Relaxed structures from a DFT study of gaseous WF3Cl2; name: dichlorotrifluorotungsten

They can include metastable forms and fragments. An ion may have rearranged or come apart. Learned potentials proposed many of the starting structures.

The neutral form of WF3Cl2 (2 Cl, 3 F and 1 W atoms, doublet), relaxed in ωB97X-D3(BJ):
6
pbc="F F F"
W 0.046 0.089 -0.064
F -0.265 -0.029 -1.926
F 1.808 -0.201 -0.414
F -1.035 1.554 -0.051
Cl 0.517 0.391 2.16
Cl -1.069 -1.804 0.294

The cation of WF3Cl2 (2 Cl, 3 F and 1 W atoms, charge +1, singlet), relaxed in ωB97X-D3(BJ):
6
pbc="F F F"
W 0.007 0.018 -0.046
F 0.247 0.68 -1.701
F 1.476 -0.994 -0.388
F -1.419 1.14 0.045
Cl 0.905 0.878 1.728
Cl -1.216 -1.723 0.363

The anion of WF3Cl2 (2 Cl, 3 F and 1 W atoms, charge -1, triplet), relaxed in ωB97X-D3(BJ):
6
pbc="F F F"
W 0.001 0 0
F 0.728 1 1.424
F -0.462 0.862 -1.611
F -0.265 -1.856 0.189
Cl -2.21 0.396 0.852
Cl 2.209 -0.401 -0.855
